Relaxed structures: F-43m CdTe(110) on Pnma Bi2S3(100)

3 cells of CdTe(110) on 2 of Bi2S3(100), with [1-1-2] along [010]; the film is strained by −0.3% and −1.8% in the plane and +1.1% along its normal. The learned potential PET-MAD placed the film on the substrate, for up to three pairs of terminations. DFT then relaxed up to 6 Å on each side of the interface, with the rest of the substrate held and the rest of the film rigid, and the same atoms of each slab alone.

The interface (32 Bi, 30 Cd, 48 S and 30 Te atoms), relaxed in r2SCAN+rVV10:
140
Lattice="7.9724 0 0 0 11.1017 0 0 0 60.48" pbc="T T F"
S 0.989 2.112 7.349
S 4.975 2.112 7.349
Bi 2.981 0.486 8.107
Bi 6.967 0.486 8.107
S 2.98 5.05 8.307
S 6.966 5.05 8.307
S 0.99 9.658 9.327
S 4.976 9.658 9.327
Bi 0.987 3.841 9.521
Bi 4.973 3.841 9.521
Bi 2.984 7.551 10.095
Bi 6.97 7.551 10.095
S 2.982 1.465 10.451
S 6.968 1.465 10.451
S 0.989 6.193 11.276
S 4.975 6.193 11.276
Bi 0.99 10.809 11.681
Bi 4.976 10.809 11.681
S 2.984 9.006 12.326
S 6.97 9.006 12.326
S 0.997 3.408 13.14
S 4.983 3.408 13.14
Bi 2.99 5.189 13.753
Bi 6.976 5.189 13.753
S 2.99 0.631 14.19
S 6.976 0.631 14.19
S 0.997 6.979 15.022
S 4.983 6.979 15.022
Bi 0.997 1.936 15.413
Bi 4.983 1.936 15.413
Bi 2.99 9.166 15.744
Bi 6.976 9.166 15.744
S 2.99 4.123 16.136
S 6.976 4.123 16.136
S 0.997 10.471 16.967
S 4.983 10.471 16.967
Bi 0.997 5.913 17.404
Bi 4.983 5.913 17.404
S 2.99 7.694 18.017
S 6.976 7.694 18.017
S 0.997 2.143 18.83
S 4.983 2.143 18.83
Bi 2.99 0.362 19.443
Bi 6.976 0.362 19.443
S 2.99 4.92 19.88
S 6.976 4.92 19.88
S 0.997 9.674 20.711
S 4.983 9.674 20.711
Bi 0.997 3.615 21.103
Bi 4.983 3.615 21.103
Bi 2.99 7.487 21.434
Bi 6.976 7.487 21.434
S 2.99 1.428 21.825
S 6.976 1.428 21.825
S 0.997 6.182 22.657
S 4.983 6.182 22.657
Bi 0.997 10.739 23.094
Bi 4.983 10.739 23.094
S 2.99 8.958 23.707
S 6.976 8.958 23.707
S 1.022 3.448 24.51
S 5.042 3.471 24.523
Bi 3.028 5.278 25.152
Bi 7.036 5.272 25.185
S 3.038 0.702 25.519
S 7.007 0.637 25.564
S 1.05 7.043 26.402
S 5.017 6.964 26.385
Bi 1.053 2.001 26.724
Bi 5.007 2.021 26.75
Bi 3.049 9.326 27.183
Bi 7.018 9.463 27.246
S 3.012 4.098 27.515
S 7.029 4.12 27.548
S 1.078 10.565 28.456
S 5.005 10.617 28.484
Bi 4.986 5.928 28.723
Bi 1.107 6.052 28.813
S 6.96 7.59 29.442
S 3.096 7.767 29.359
Te 4.273 2.99 31.627
Te 7.161 10.561 31.729
Te 1.523 6.404 32.134
Cd 7.073 7.826 32.139
Cd 4.651 0.322 32.355
Cd 1.859 3.736 32.698
Cd 5.383 3.799 34.121
Te 5.58 6.615 34.21
Te 2.929 10.306 34.239
Cd 0.203 11.058 34.237
Cd 2.93 7.492 34.293
Te 0.044 2.761 34.467
Cd 4.203 0.079 36.596
Te 4.217 2.89 36.595
Cd 1.546 3.78 36.596
Te 1.56 6.591 36.595
Cd 6.861 7.48 36.596
Te 6.875 10.291 36.595
Cd 0.217 0.079 38.929
Te 0.231 2.89 38.928
Cd 5.532 3.78 38.929
Te 5.546 6.591 38.928
Cd 2.874 7.48 38.929
Te 2.889 10.291 38.928
Cd 4.203 0.079 41.262
Te 4.217 2.89 41.261
Cd 1.546 3.78 41.262
Te 1.56 6.591 41.261
Cd 6.861 7.48 41.262
Te 6.875 10.291 41.261
Cd 0.217 0.079 43.595
Te 0.231 2.89 43.594
Cd 5.532 3.78 43.595
Te 5.546 6.591 43.594
Cd 2.874 7.48 43.595
Te 2.889 10.291 43.594
Cd 4.203 0.079 45.928
Te 4.217 2.89 45.926
Cd 1.546 3.78 45.928
Te 1.56 6.591 45.926
Cd 6.861 7.48 45.928
Te 6.875 10.291 45.926
Cd 0.217 0.079 48.261
Te 0.231 2.89 48.259
Cd 5.532 3.78 48.261
Te 5.546 6.591 48.259
Cd 2.874 7.48 48.261
Te 2.889 10.291 48.259
Te 4.17 2.854 50.538
Te 1.512 6.554 50.538
Te 6.827 10.255 50.538
Cd 4.14 0.033 50.68
Cd 1.482 3.734 50.68
Cd 6.797 7.434 50.68
Cd 0.618 0.338 52.308
Cd 5.933 4.039 52.308
Cd 3.276 7.739 52.308
Te 0.37 2.968 53.134
Te 5.685 6.668 53.134
Te 3.028 10.369 53.134

The strained slab of F-43m CdTe(110) alone (30 Cd and 30 Te atoms), relaxed in r2SCAN+rVV10:
60
Lattice="7.9724 0 0 0 11.1017 0 0 0 34.56" pbc="T T F"
Te 4.363 2.966 6.575
Te 1.705 6.664 6.575
Te 7.022 10.367 6.575
Cd 4.61 0.334 7.394
Cd 1.95 4.033 7.393
Cd 7.266 7.736 7.393
Cd 0.161 0.038 9.027
Cd 5.474 3.74 9.026
Cd 2.816 7.441 9.027
Te 0.19 2.858 9.17
Te 5.504 6.561 9.169
Te 2.848 10.26 9.17
Cd 4.204 0.089 11.447
Te 4.218 2.9 11.446
Cd 1.546 3.789 11.447
Te 1.56 6.601 11.446
Cd 6.861 7.49 11.447
Te 6.875 10.301 11.446
Cd 0.218 0.089 13.78
Te 0.232 2.9 13.779
Cd 5.533 3.789 13.78
Te 5.547 6.601 13.779
Cd 2.875 7.49 13.78
Te 2.889 10.301 13.779
Cd 4.204 0.089 16.113
Te 4.218 2.9 16.111
Cd 1.546 3.789 16.113
Te 1.56 6.601 16.111
Cd 6.861 7.49 16.113
Te 6.875 10.301 16.111
Cd 0.218 0.089 18.446
Te 0.232 2.9 18.444
Cd 5.533 3.789 18.446
Te 5.547 6.601 18.444
Cd 2.875 7.49 18.446
Te 2.889 10.301 18.444
Cd 4.204 0.089 20.779
Te 4.218 2.9 20.777
Cd 1.546 3.789 20.779
Te 1.56 6.601 20.777
Cd 6.861 7.49 20.779
Te 6.875 10.301 20.777
Cd 0.218 0.089 23.112
Te 0.232 2.9 23.11
Cd 5.533 3.789 23.112
Te 5.547 6.601 23.11
Cd 2.875 7.49 23.112
Te 2.889 10.301 23.11
Te 4.17 2.864 25.389
Te 1.513 6.564 25.389
Te 6.828 10.265 25.389
Cd 4.141 0.043 25.531
Cd 1.483 3.743 25.531
Cd 6.798 7.444 25.531
Cd 0.619 0.348 27.159
Cd 5.934 4.048 27.159
Cd 3.276 7.749 27.159
Te 0.371 2.977 27.985
Te 5.686 6.678 27.985
Te 3.029 10.379 27.985
